Relaxed point defects in CuAlS2 (P-4m2)

Each is one defect in a periodic cell, named by the atoms that it adds and removes. Nearby atoms may have rearranged, and its site needn't be the most stable one. Unless it was free, the lattice is the bulk crystal's, which may come from another functional.

One S vacancy (Al12Cu12S23, charge +2), relaxed in r2SCAN:
47
Lattice="-3.7095 -7.419 -5.3263 3.7095 -7.419 5.3263 -7.419 3.7095 5.3263" pbc="T T T"
Al -6.332 -5.564 -2.062
S -1.925 -11.154 -1.368
S -1.97 -7.468 -1.36
S -1.937 -3.692 -1.384
S -5.442 -7.452 -1.333
S -5.444 -3.673 -1.334
Cu -7.37 -7.317 -0.124
Cu -7.34 -3.815 -0.08
Cu -3.697 -7.416 0.133
Cu -3.67 -3.728 0.096
S -0.051 -9.263 1.32
S -0.022 -5.565 1.324
S -7.313 -1.904 1.348
S 0.017 -1.873 1.321
S -3.611 -1.828 1.313
S -3.73 -9.304 1.36
S -7.388 -5.572 1.37
S -3.691 -5.56 1.387
Al -5.595 -9.256 2.636
Al 1.812 -9.259 2.605
Al -9.264 -5.601 2.634
Al -5.422 -1.866 2.613
Al -1.893 -9.251 2.654
Al -5.529 -5.572 2.697
Al -1.844 -5.568 2.696
Al -1.817 -1.88 2.66
Al -8.505 -1.885 3.218
S 1.804 -7.409 3.933
S -5.567 0.003 3.931
S -5.53 -11.125 3.955
S -5.516 -7.441 3.997
S -1.85 -7.426 3.994
S -5.561 -3.686 3.969
S -1.855 -3.71 3.99
Cu -7.441 -6.962 4.948
Cu -7.434 3.245 4.954
Cu -7.484 -3.663 5.222
Cu -7.464 -0.047 5.23
Cu -0.005 -7.397 5.327
Cu -3.714 -3.663 5.314
Cu -3.675 -7.453 5.362
Cu -0.033 -3.721 5.356
S -3.788 -5.552 6.609
S -3.715 -1.796 6.624
S -0.086 -5.568 6.702
Al -1.989 -5.554 7.934
Al -5.559 -1.852 7.932

One S vacancy (Al12Cu12S23, charge -2), loosely relaxed in r2SCAN:
47
Lattice="-3.7095 -7.419 -5.3263 3.7095 -7.419 5.3263 -7.419 3.7095 5.3263" pbc="T T T"
Al -4.822 -5.565 -3.092
Al -1.865 -9.233 -2.673
Al -2.236 -5.567 -2.488
S -5.488 -7.333 -1.49
S -5.526 -3.796 -1.455
S -1.899 -11.11 -1.421
S -1.76 -7.51 -1.239
S -1.764 -3.631 -1.234
Cu -7.321 -7.394 -0.092
Cu -7.384 -3.662 -0.072
Cu -3.718 -7.468 -0.044
Cu -3.733 -3.68 -0.033
Cu -0.157 -14.222 0.21
Cu -0.161 -11.751 0.231
S 0.01 -9.527 1.319
S -7.416 -5.557 1.322
S -3.743 -5.583 1.342
S -0.005 -5.572 1.308
S -3.779 -1.838 1.35
S 0.002 -1.618 1.298
S -3.743 -9.287 1.369
S -7.582 -1.881 1.429
Al -1.871 -5.571 2.632
Al -5.668 -1.849 2.637
Al -1.871 -1.78 2.622
Al -1.852 -9.351 2.659
Al -5.585 -9.287 2.702
Al -5.597 -5.595 2.683
S -1.877 -7.441 3.931
S 1.803 -7.43 3.903
S -1.841 -3.683 3.903
S -5.66 -11.111 4.033
S -5.663 -7.45 4.034
S -5.545 -3.719 3.972
S -5.538 0.009 3.962
Cu -3.734 -7.491 5.333
Cu -0.032 -7.352 5.338
Cu -0.016 -3.756 5.326
Cu -3.668 -3.714 5.316
Cu -7.336 -3.859 5.431
Cu -7.32 0.13 5.416
S -3.698 -1.831 6.649
S -3.687 -5.578 6.668
S 0.083 -5.544 6.719
Al -5.556 -5.611 7.992
Al -1.782 -5.533 7.97
Al -5.573 -1.85 7.972

One S vacancy (Al12Cu12S23, charge +1, atomic moments summing to 0.5 μB), relaxed in r2SCAN:
47
Lattice="-3.7095 -7.419 -5.3263 3.7095 -7.419 5.3263 -7.419 3.7095 5.3263" pbc="T T T"
Al -6.504 -5.611 -1.985
S -1.914 -11.131 -1.378
S -1.947 -7.42 -1.38
S -5.452 -3.718 -1.366
S -1.979 -3.673 -1.388
S -5.415 -7.469 -1.348
Cu -7.359 -7.294 -0.131
Cu -7.355 -3.826 -0.106
Cu -3.667 -7.424 0.109
Cu -3.706 -3.712 0.097
S -0.05 -9.255 1.322
S -0.02 -5.57 1.342
S -7.335 -1.929 1.289
S 0.022 -1.884 1.321
S -3.648 -1.831 1.341
S -3.729 -9.3 1.356
S -7.384 -5.564 1.389
S -3.688 -5.565 1.37
Al 1.809 -9.265 2.621
Al -5.602 -9.247 2.623
Al -9.261 -5.552 2.647
Al -5.496 -1.873 2.617
Al -1.893 -9.289 2.661
Al -5.518 -5.575 2.693
Al -1.85 -5.578 2.691
Al -1.824 -1.874 2.656
Al -8.294 -1.827 3.33
S -5.561 -11.1 3.942
S 1.799 -7.397 3.931
S -5.57 0.002 3.939
S -5.511 -7.44 3.992
S -1.856 -7.441 3.978
S -5.527 -3.712 3.972
S -1.857 -3.716 3.977
Cu -7.431 -6.949 4.947
Cu -7.449 3.242 4.963
Cu -7.46 -3.669 5.225
Cu -7.488 -0.059 5.223
Cu -0.018 -7.42 5.321
Cu -3.695 -3.689 5.34
Cu -0.029 -3.706 5.334
Cu -3.67 -7.448 5.37
S -3.77 -5.562 6.643
S -0.073 -5.565 6.645
S -3.723 -1.79 6.614
Al -1.929 -5.554 7.938
Al -5.558 -1.838 7.937

One S vacancy (Al12Cu12S23, charge -1, atomic moments summing to 0.5 μB), loosely relaxed in r2SCAN:
47
Lattice="-3.7095 -7.419 -5.3263 3.7095 -7.419 5.3263 -7.419 3.7095 5.3263" pbc="T T T"
Cu -3.664 -6.752 -4.486
Al -5.469 -5.569 -3.024
S -5.565 -7.343 -1.454
S -5.572 -3.797 -1.459
S -1.83 -7.369 -1.406
S -1.837 -3.769 -1.417
S -1.803 -11.139 -1.349
Cu -3.712 -7.418 -0.085
Cu -7.411 -3.73 -0.085
Cu -3.718 -3.731 -0.09
Cu -0.007 -7.504 0.015
Cu -7.382 -7.401 -0.039
Cu -0.014 -3.629 0.011
Cu 0.02 -11.793 0.845
S -0.004 -9.462 1.315
S -3.745 -9.266 1.321
S -7.41 -5.558 1.342
S -3.735 -5.577 1.33
S 0.008 -5.564 1.312
S -7.306 -1.87 1.276
S -3.69 -1.876 1.307
S 0.024 -1.672 1.318
Al -9.337 -1.863 2.368
Al -1.878 -9.331 2.628
Al -1.864 -5.569 2.616
Al -5.53 -1.857 2.647
Al -1.845 -1.807 2.632
Al -5.581 -9.267 2.682
Al 1.839 -9.283 2.685
Al -9.254 -5.556 2.684
Al -5.575 -5.605 2.685
S -1.851 -7.442 3.906
S -1.839 -3.693 3.911
S -5.655 -11.087 4.027
S -5.644 -7.444 4.026
S 1.893 -7.412 3.978
S -5.552 -3.721 3.971
S -5.562 0.006 3.967
Cu -3.717 -7.419 5.269
Cu 0.002 -7.417 5.283
Cu -3.678 -3.714 5.306
Cu 0.019 -3.711 5.278
S -0.127 -5.556 6.627
S -3.705 -1.844 6.646
S -3.74 -5.567 6.667
Al -1.905 -5.52 8.017
Al -5.559 -1.856 7.99

One S vacancy (Al12Cu12S23, charge -3, atomic moments summing to 0.4 μB), loosely relaxed in r2SCAN:
47
Lattice="-3.7095 -7.419 -5.3263 3.7095 -7.419 5.3263 -7.419 3.7095 5.3263" pbc="T T T"
Cu -3.638 -6.72 -4.439
Al -5.354 -5.568 -3.065
Al -1.839 -9.219 -2.641
S -1.836 -11.106 -1.398
S -5.585 -7.375 -1.408
S -5.62 -3.771 -1.414
S -1.796 -3.737 -1.377
S -1.779 -7.39 -1.347
Cu -3.701 -7.445 -0.09
Cu -7.465 -3.66 -0.066
Cu -3.721 -3.705 -0.13
Cu 0.026 -7.562 0.047
Cu -7.386 -7.413 -0.011
Cu 0.004 -3.572 0.037
Cu 0.016 -11.835 0.86
S -0.022 -9.535 1.311
S -3.753 -9.279 1.32
S -3.708 -5.561 1.292
S 0.024 -5.562 1.292
S -7.415 -5.534 1.329
S -3.662 -1.875 1.311
S -7.3 -1.845 1.345
S 0.026 -1.605 1.326
Al -9.455 -1.861 2.352
Al -1.887 -9.369 2.63
Al -5.556 -5.591 2.636
Al -1.845 -5.575 2.591
Al -5.502 -1.843 2.644
Al -1.829 -1.789 2.648
Al -5.583 -9.279 2.697
Al 1.814 -9.313 2.675
Al 1.847 -5.566 2.694
S -1.863 -7.448 3.878
S 1.839 -7.444 3.928
S -1.832 -3.708 3.901
S -5.673 -11.123 3.986
S -5.622 -7.412 3.966
S -5.529 -3.721 3.959
S -5.555 0.012 3.974
Cu -3.726 -7.445 5.269
Cu -0.016 -7.409 5.284
Cu -3.668 -3.71 5.312
Cu 0.022 -3.743 5.288
S -3.765 -5.574 6.649
S -0.128 -5.576 6.647
S -3.718 -1.854 6.67
Al -1.913 -5.533 7.979

One Al vacancy (Al11Cu12S24, charge -3), relaxed in r2SCAN:
47
Lattice="-3.7095 -7.419 -5.3263 3.7095 -7.419 5.3263 -7.419 3.7095 5.3263" pbc="T T T"
Al -5.504 -5.559 -2.75
Al -1.857 -9.193 -2.574
S -1.862 -11.142 -1.37
S -5.572 -7.407 -1.357
S -5.584 -3.722 -1.374
S -1.852 -3.699 -1.354
S -1.849 -7.43 -1.338
Cu -3.675 -3.66 -0.054
Cu -0.06 -14.798 0.042
Cu -0.04 -11.179 0.042
Cu -0.032 -7.46 -0.036
Cu -7.415 -7.414 0.003
Cu -3.666 -7.445 -0.029
Cu -7.394 -3.668 0.039
Cu -0.045 -3.661 -0.039
S -3.726 -5.556 1.328
S 0.01 -5.557 1.318
S -7.394 -1.85 1.348
S -0.02 -12.99 1.356
S -3.739 -9.279 1.379
S 0.005 -9.274 1.363
S -7.425 -5.572 1.37
S 0.022 -1.857 1.369
S -3.687 -1.842 1.361
Al -1.853 -5.557 2.605
Al -5.624 -1.845 2.579
Al -1.831 -1.824 2.647
Al 1.837 -9.351 2.744
Al -5.569 -9.275 2.723
Al -1.843 -9.295 2.655
Al -5.569 -5.552 2.665
Al 1.835 -5.564 2.659
S -1.853 -7.4 3.929
S -1.848 -3.708 3.948
S -5.585 -11.14 4.006
S -5.562 -7.4 3.996
S 1.837 -7.405 3.95
S -5.544 -3.696 3.967
S -5.554 -0.006 3.974
Cu -0.008 -7.413 5.319
Cu -3.698 -3.713 5.324
Cu 0.002 -3.712 5.327
Cu -3.654 -7.455 5.366
S -0.047 -5.56 6.686
S -3.724 -5.549 6.69
S -3.698 -1.855 6.695
Al -1.886 -5.568 8.01

One Al vacancy (Al11Cu12S24, charge -2, atomic moments summing to 0.9 μB), relaxed in r2SCAN:
47
Lattice="-3.7095 -7.419 -5.3263 3.7095 -7.419 5.3263 -7.419 3.7095 5.3263" pbc="T T T"
Al -5.514 -5.568 -2.743
Al -1.846 -9.192 -2.596
S -1.86 -11.135 -1.374
S -5.571 -7.413 -1.36
S -5.573 -3.726 -1.379
S -1.859 -3.7 -1.353
S -1.852 -7.431 -1.338
Cu -0.051 -7.47 -0.029
Cu -7.416 -7.411 0
Cu -3.664 -7.449 -0.034
Cu -3.671 -3.664 -0.049
Cu -0.064 -3.656 -0.033
Cu -7.374 -3.638 0.044
Cu -0.06 -14.775 0.053
Cu -0.045 -11.199 0.058
S 0.009 -9.285 1.347
S -3.731 -5.56 1.33
S 0.013 -5.56 1.314
S 0.003 -12.988 1.382
S -3.733 -9.277 1.367
S -7.42 -5.562 1.357
S -7.423 -1.847 1.382
S -3.701 -1.844 1.354
S 0.014 -1.842 1.356
Al -1.858 -5.561 2.613
Al -5.63 -1.844 2.591
Al -1.849 -1.832 2.649
Al -5.566 -9.271 2.71
Al -1.85 -9.293 2.655
Al 1.854 -9.349 2.73
Al -5.571 -5.549 2.668
S -1.851 -7.408 3.934
S 1.84 -7.406 3.947
S -1.845 -3.712 3.948
S -5.574 -11.128 4.008
S -5.566 -7.402 3.996
S -5.548 -3.696 3.973
S -5.561 -0.002 3.981
Cu -0.004 -7.41 5.321
Cu -3.698 -3.72 5.324
Cu 0.005 -3.714 5.326
Cu -3.666 -7.473 5.37
S -3.715 -5.557 6.686
S -0.041 -5.56 6.683
S -3.692 -1.855 6.683
Al -1.877 -5.564 8.012
Al -5.568 -1.851 7.976

One interstitial S atom (Al12Cu12S25, charge -2), loosely relaxed in r2SCAN:
49
Lattice="-3.7095 -7.419 -5.3263 3.7095 -7.419 5.3263 -7.419 3.7095 5.3263" pbc="T T T"
Al -5.66 -5.63 -2.686
S -1.807 -7.244 -1.557
S -1.85 -3.706 -1.504
S -2.027 -11.054 -1.365
S -5.545 -3.765 -1.382
S -5.473 -7.446 -1.293
Cu -7.585 -3.979 -0.455
Cu -3.635 -3.693 -0.078
Cu -0.196 -11.1 0.006
Cu -3.574 -7.465 0.021
Cu -0.108 -7.38 -0.034
Cu -7.101 -7.355 0.348
S -0.157 -13 1.281
S -0.161 -9.231 1.331
S -3.669 -5.538 1.311
S -0.054 -5.536 1.346
S -7.399 -5.336 1.302
S 0.042 -1.865 1.329
S -3.542 -1.933 1.445
S -3.856 -9.288 1.499
S -6.746 -1.063 1.915
Al -9.059 -1.724 2.168
Al 1.749 -9.24 2.57
Al -9.231 -5.484 2.633
Al -5.556 -5.394 2.57
Al -1.966 -9.289 2.698
Al -1.876 -5.559 2.695
Al 1.793 -5.519 2.681
Al -1.707 -1.88 2.723
Al -5.643 -9.45 3.114
Al -5.133 -1.834 3.098
S -5.95 -7.166 3.743
S 1.743 -7.419 3.93
S -1.925 -7.408 3.984
S -1.858 -3.723 4.043
S -5.544 -3.744 4.102
S -5.253 -0.05 4.434
Cu -4.013 -7.184 4.892
S -4.737 -9.371 5.24
Cu -7.418 0.005 5.224
Cu -0.05 -7.534 5.341
Cu -3.692 -3.569 5.428
Cu -0.082 -3.775 5.532
S -3.923 -5.557 6.494
S -0.14 -5.735 6.723
S -3.673 -1.848 6.879
Al -2.18 -6.265 7.877
S -2.12 -4.286 9.038
Cu -3.774 -3.754 10.551

One interstitial S atom (Al12Cu12S25, charge -1, atomic moments summing to 0.8 μB), loosely relaxed in r2SCAN:
49
Lattice="-3.7095 -7.419 -5.3263 3.7095 -7.419 5.3263 -7.419 3.7095 5.3263" pbc="T T T"
Al -5.701 -5.621 -2.685
S -1.833 -7.251 -1.534
S -1.879 -3.682 -1.481
S -5.558 -3.764 -1.38
S -1.988 -11.05 -1.347
S -5.482 -7.448 -1.325
Cu -7.573 -4.126 -0.441
Cu -3.666 -3.723 -0.07
Cu -0.141 -11.08 -0.009
Cu -3.611 -7.471 0.029
Cu -0.102 -7.355 -0.04
Cu -7.141 -7.393 0.25
S -0.197 -12.976 1.286
S -0.145 -9.214 1.317
S -3.67 -5.553 1.321
S -0.036 -5.526 1.347
S 0.043 -1.857 1.31
S -7.393 -5.444 1.359
S -3.55 -1.913 1.367
S -3.844 -9.296 1.493
S -6.844 -0.906 1.898
Al -9.187 -1.729 2.261
Al 1.746 -9.216 2.576
Al -9.259 -5.492 2.649
Al -5.535 -5.426 2.599
Al -1.945 -9.292 2.679
Al -1.859 -5.552 2.686
Al 1.813 -5.504 2.681
Al -1.726 -1.876 2.686
Al -5.151 -1.821 2.951
Al -5.601 -9.432 3.092
S 1.774 -7.4 3.931
S -5.761 -7.201 3.882
S -1.913 -7.419 3.973
S -5.571 -3.694 4.035
S -1.861 -3.706 4.017
S -5.295 -0.073 4.347
Cu -3.92 -7.441 5.221
Cu -7.43 0.008 5.229
Cu -0.033 -7.496 5.297
S -4.767 -9.557 5.351
Cu -3.714 -3.507 5.374
Cu -0.074 -3.759 5.487
S -3.925 -5.463 6.482
S -0.159 -5.712 6.69
S -3.649 -1.819 6.886
Al -2.164 -6.174 7.849
S -2.102 -4.249 9.039
Cu -3.743 -3.714 10.566

One interstitial S atom (Al12Cu12S25, charge -3, atomic moments summing to 0.5 μB), loosely relaxed in r2SCAN:
49
Lattice="-3.7095 -7.419 -5.3263 3.7095 -7.419 5.3263 -7.419 3.7095 5.3263" pbc="T T T"
Al -5.614 -5.619 -2.727
S -1.826 -3.724 -1.49
S -2.011 -11.102 -1.355
S -1.893 -7.383 -1.36
S -5.532 -3.783 -1.383
S -5.492 -7.429 -1.302
Cu -7.596 -3.998 -0.469
Cu -3.618 -3.709 -0.083
Cu -0.181 -11.111 0.037
Cu -0.102 -7.412 0.022
Cu -3.649 -7.512 0.115
Cu -7.117 -7.325 0.344
S -0.107 -13.022 1.278
S -3.701 -5.535 1.326
S -7.438 -5.309 1.319
S -0.173 -9.259 1.378
S -0.051 -5.538 1.355
S -3.518 -1.936 1.441
S 0.059 -1.865 1.353
S -3.877 -9.352 1.49
S -6.67 -0.947 1.817
Al -8.958 -1.831 2.151
Al 1.742 -9.273 2.602
Al -5.592 -5.356 2.581
Al -2.004 -9.298 2.721
Al -9.24 -5.496 2.71
Al -1.884 -5.546 2.68
Al 1.797 -5.545 2.687
Al -1.697 -1.865 2.729
Al -5.627 -9.444 3.078
Al -5.139 -1.772 3.058
S -5.983 -7.128 3.736
S 1.749 -7.433 3.938
S -1.925 -7.386 3.963
S -1.868 -3.716 4.04
S -5.583 -3.678 4.077
S -5.271 -0.031 4.434
Cu -4.031 -7.108 4.876
S -4.644 -9.33 5.086
Cu -7.424 0.013 5.239
Cu -0.049 -7.542 5.332
Cu -3.724 -3.539 5.4
Cu -0.066 -3.815 5.492
S -3.966 -5.507 6.49
S -0.108 -5.74 6.714
S -3.677 -1.83 6.869
Al -2.171 -6.253 7.831
S -2.123 -4.288 9.014
Cu -3.747 -3.756 10.548

One interstitial Al atom (Al13Cu12S24, charge +3), relaxed in r2SCAN:
49
Lattice="-3.7095 -7.419 -5.3263 3.7095 -7.419 5.3263 -7.419 3.7095 5.3263" pbc="T T T"
Al -3.697 -7.419 -2.658
Al -5.777 -5.38 -2.664
S -5.595 -7.427 -1.448
S -1.804 -7.418 -1.433
S -1.859 -11.2 -1.302
S -5.584 -3.65 -1.311
S -1.848 -3.633 -1.282
Cu -3.697 -7.435 0.012
Cu -7.45 -3.696 -0.004
Cu -3.728 -3.739 -0.004
S -3.719 -9.284 1.324
S -7.334 -5.558 1.3
S -3.683 -5.573 1.314
S -3.756 -1.862 1.288
S -7.378 -1.827 1.296
S -0.018 -9.306 1.368
S 0.011 -5.538 1.36
S 0.021 -1.888 1.447
S -0.002 -12.946 1.455
Al -5.565 -9.279 2.656
Al -1.885 -9.237 2.663
Al 1.85 -9.231 2.668
Al -9.059 -5.751 2.673
Al -5.502 -5.583 2.663
Al -1.853 -5.602 2.659
Al -2.038 -2.053 2.656
Al -5.563 -1.856 2.654
Al -9.085 -1.65 2.673
S -5.59 -3.714 3.946
S -5.504 0.014 3.949
S -5.57 -11.124 3.991
S -5.532 -7.433 3.967
S -1.849 -7.416 3.979
S 1.846 -7.414 4.015
S -1.893 -3.778 4.016
Cu -7.383 -7.29 5.211
Cu -7.352 -0.132 5.206
Cu -3.69 -7.381 5.308
Cu -0.012 -7.413 5.316
Cu -3.773 -3.738 5.313
Cu -0.027 -3.694 5.313
Cu -3.819 -0.032 5.439
Cu -7.256 -3.717 5.466
S -0.083 -5.553 6.625
S -3.749 -5.567 6.673
S -3.703 -1.895 6.667
Al -1.914 -5.538 7.977
Al -5.541 -1.897 7.986
Cu -3.709 -3.706 10.635

One interstitial Al atom (Al13Cu12S24, charge +2, atomic moments summing to 0.3 μB), loosely relaxed in r2SCAN:
49
Lattice="-3.7095 -7.419 -5.3263 3.7095 -7.419 5.3263 -7.419 3.7095 5.3263" pbc="T T T"
Cu -3.704 -7.417 -5.299
Al -3.689 -7.425 -2.685
Al -5.734 -5.411 -2.664
S -5.629 -7.423 -1.397
S -1.779 -7.411 -1.443
S -1.859 -11.246 -1.295
S -5.598 -3.652 -1.318
S -1.87 -3.594 -1.28
Cu -3.685 -7.433 -0.019
Cu -7.457 -3.698 0.007
Cu -3.745 -3.725 0.005
S -3.724 -9.28 1.324
S -7.34 -5.571 1.301
S -3.682 -5.577 1.311
S -3.742 -1.856 1.303
S -7.393 -1.82 1.304
S 0.014 -12.876 1.439
S -0.023 -9.281 1.361
S 0.004 -5.567 1.351
S 0.059 -1.972 1.423
Al -1.986 -2.009 2.647
Al -5.569 -1.855 2.647
Al -5.571 -9.278 2.656
Al -1.884 -9.239 2.661
Al 1.84 -9.22 2.666
Al -9.053 -5.781 2.703
Al -5.514 -5.576 2.654
Al -1.851 -5.597 2.656
Al -9.094 -1.639 2.714
S -5.576 -3.712 3.946
S -5.531 0.004 3.947
S -5.578 -11.124 3.991
S -5.532 -7.423 3.96
S -1.848 -7.415 3.98
S 1.856 -7.421 4.021
S -1.881 -3.764 3.999
Cu -7.384 -7.251 5.205
Cu -7.379 -0.174 5.199
Cu -3.694 -7.383 5.305
Cu -0.006 -7.413 5.321
Cu -3.751 -3.727 5.313
Cu -0.026 -3.704 5.321
Cu -7.275 -3.72 5.427
Cu -3.834 -0.031 5.423
S -0.075 -5.556 6.644
S -3.751 -5.561 6.669
S -3.71 -1.89 6.67
Al -1.915 -5.544 7.983
Al -5.554 -1.913 7.986

S in place of one Cu atom (Al12Cu11S25, charge +1), relaxed in r2SCAN:
48
Lattice="-3.7095 -7.419 -5.3263 3.7095 -7.419 5.3263 -7.419 3.7095 5.3263" pbc="T T T"
S -3.246 -7.412 -4.641
Al -5.743 -5.548 -2.594
S -5.528 -3.685 -1.362
S -1.843 -11.188 -1.35
S -5.585 -7.402 -1.326
S -1.853 -7.41 -1.301
S -1.838 -3.654 -1.341
Cu -3.723 -7.391 0.001
Cu -7.387 -3.725 -0.042
Cu -3.683 -3.7 0.004
Cu 0.006 -3.633 0.022
S -3.701 -9.267 1.277
S -0.018 -9.321 1.299
S -7.439 -5.553 1.342
S -3.73 -5.549 1.336
S -0.023 -5.513 1.312
S -7.449 -1.865 1.316
S -3.757 -1.834 1.327
S -0.024 -12.879 1.528
S -0.032 -1.941 1.54
Al -5.573 -9.264 2.554
Al -1.873 -9.268 2.617
Al -1.875 -5.566 2.637
Al -5.611 -1.85 2.643
Al -5.577 -5.564 2.652
Al -9.185 -5.574 2.769
Al -2.034 -1.854 2.756
Al -9.184 -1.837 2.757
S -5.408 -11.142 3.762
S -5.579 -7.45 3.93
S -1.854 -7.427 3.93
S 1.846 -7.433 3.857
S -5.596 0.028 3.935
S -5.59 -3.703 3.951
S -1.857 -3.727 3.978
Cu 0.041 -7.458 5.216
Cu -7.411 -7.481 5.325
Cu -3.711 -7.454 5.253
Cu -7.4 -3.702 5.349
Cu -3.734 -3.714 5.287
Cu 0.013 -3.726 5.313
Cu -3.764 0.026 5.3
S -3.741 -5.594 6.581
S -0.013 -5.617 6.591
S -3.732 -1.845 6.602
Al -1.893 -5.587 7.87
Al -5.57 -5.546 7.925
Al -5.57 -1.889 7.934

S in place of one Al atom (Al11Cu12S25, charge +1), loosely relaxed in r2SCAN:
48
Lattice="-3.7095 -7.419 -5.3263 3.7095 -7.419 5.3263 -7.419 3.7095 5.3263" pbc="T T T"
Al -5.594 -5.569 -2.695
S -5.539 -3.724 -1.373
S -1.878 -11.159 -1.349
S -5.55 -7.402 -1.34
S -1.836 -7.572 -1.201
S -1.864 -3.554 -1.191
Cu -0.03 -11.167 -0.022
Cu -3.709 -7.41 0.015
Cu 0.017 -7.414 0.039
Cu -7.385 -3.673 -0.04
Cu -3.683 -3.643 0.028
Cu -0.033 -3.623 0.022
S -0.148 -12.975 1.21
S -7.275 -1.848 1.214
S -3.718 -9.271 1.348
S 0 -9.29 1.342
S -7.415 -5.545 1.329
S -3.721 -5.534 1.345
S 0.003 -5.524 1.334
S -3.68 -1.81 1.371
S 0.03 -1.788 1.367
Al -9.251 -5.641 2.638
Al -5.579 -9.273 2.665
Al -1.852 -9.283 2.656
Al 1.846 -9.29 2.673
Al -5.573 -5.547 2.657
Al -1.856 -5.545 2.653
Al -5.532 -1.834 2.669
Al -1.83 -1.842 2.68
S -9.13 -2.2 2.781
S -5.575 -11.128 3.98
S -5.572 -7.4 3.962
S -1.85 -7.413 3.958
S 1.811 -7.423 3.958
S -5.576 -3.696 3.973
S -1.865 -3.704 3.975
S -5.575 0.008 3.992
Cu -3.684 -7.441 5.293
Cu -0.02 -7.389 5.333
Cu 3.654 -7.346 5.277
Cu -3.719 -3.725 5.327
Cu -0.027 -3.707 5.327
Cu -3.71 -0.002 5.325
S -3.734 -5.582 6.67
S -0.049 -5.551 6.675
S -3.711 -1.86 6.663
Al -1.887 -5.564 7.992
Al -5.561 -1.874 7.979

Cu in place of one S atom (Al12Cu13S23, charge -1), loosely relaxed in r2SCAN:
48
Lattice="-3.7095 -7.419 -5.3263 3.7095 -7.419 5.3263 -7.419 3.7095 5.3263" pbc="T T T"
Cu -3.672 -6.649 -3.801
Al -5.607 -5.491 -2.961
Al -1.773 -9.199 -2.537
S -5.612 -3.74 -1.356
S -1.816 -11.11 -1.329
S -5.593 -7.313 -1.347
S -1.766 -7.335 -1.28
S -1.798 -3.696 -1.306
Cu -3.723 -3.707 -0.059
Cu -3.684 -11.115 -0.021
Cu -3.698 -7.393 -0.043
Cu 0.037 -7.5 0.111
Cu -7.383 -7.397 0.073
Cu -7.379 -3.673 0.082
Cu 0.02 -3.521 0.06
Cu 0.001 -11.811 1.186
S -0.052 -9.509 1.335
S -3.737 -9.25 1.333
S 0.004 -5.506 1.323
S -7.401 -5.533 1.403
S -3.729 -5.544 1.357
S -3.65 -1.868 1.363
S -7.209 -1.799 1.357
S 0.048 -1.599 1.444
Al -9.213 -1.786 2.462
Al -1.863 -5.535 2.636
Al -1.897 -9.325 2.67
Al 1.776 -9.333 2.658
Al -5.565 -9.22 2.679
Al -5.548 -5.589 2.723
Al 1.841 -5.486 2.663
Al -5.465 -1.844 2.724
Al -1.859 -1.752 2.729
S -1.879 -7.413 3.915
S 1.681 -7.417 3.893
S -5.489 -11.112 3.972
S -5.635 -7.431 4.029
S -5.538 -3.715 4.027
S -1.834 -3.673 3.95
S -5.536 0.028 4.033
Cu -3.73 -7.404 5.29
Cu -3.663 -3.71 5.333
Cu -0.096 -7.435 5.367
S -0.213 -5.551 6.617
S -3.786 -5.559 6.688
S -3.712 -1.861 6.695
Al -1.942 -5.567 8.002
Cu -3.779 -4.154 10.066

Cu in place of one S atom (Al12Cu13S23, charge -3), loosely relaxed in r2SCAN:
48
Lattice="-3.7095 -7.419 -5.3263 3.7095 -7.419 5.3263 -7.419 3.7095 5.3263" pbc="T T T"
Cu -3.487 -6.635 -3.938
Al -5.412 -5.498 -3.038
Al -1.925 -8.886 -2.64
S -1.98 -10.815 -1.383
S -5.543 -7.321 -1.38
S -5.553 -3.763 -1.398
S -1.782 -3.856 -1.345
S -1.672 -7.364 -0.995
Cu -3.683 -3.741 -0.068
Cu -3.73 -7.447 0.04
Cu -7.351 -7.326 -0.01
Cu -0.651 -12.165 0.12
Cu -3.714 -11.077 0.085
Cu -7.312 -3.685 0.055
Cu -0.005 -3.675 0.142
Cu 0.147 -7.5 0.367
S -0.069 -9.589 1.298
S -0.058 -1.627 1.33
S -7.414 -5.5 1.434
S -3.692 -5.537 1.397
S -3.675 -1.912 1.399
S -7.251 -1.837 1.394
S -3.847 -9.25 1.481
S 0.151 -5.51 1.538
Al 1.746 -9.488 2.621
Al -1.889 -9.335 2.639
Al -5.543 -5.539 2.732
Al -1.801 -5.544 2.685
Al -9.209 -2.071 2.655
Al -5.49 -1.861 2.744
Al -1.833 -1.79 2.72
Al -5.755 -9.235 2.894
Al 2.083 -5.446 3.023
S 1.644 -7.688 3.868
S -1.877 -7.447 3.934
S -5.424 -11.271 3.965
S -1.867 -3.681 4
S -5.557 -0.002 4.039
S -5.589 -7.318 4.072
S -5.554 -3.697 4.068
Cu -3.701 -7.42 5.341
Cu -0.066 -7.503 5.356
Cu -3.692 -3.657 5.407
S -0.124 -5.615 6.606
S -3.758 -5.567 6.699
S -3.708 -1.748 6.667
Al -1.881 -5.637 7.966
Cu -3.763 -3.027 9.621
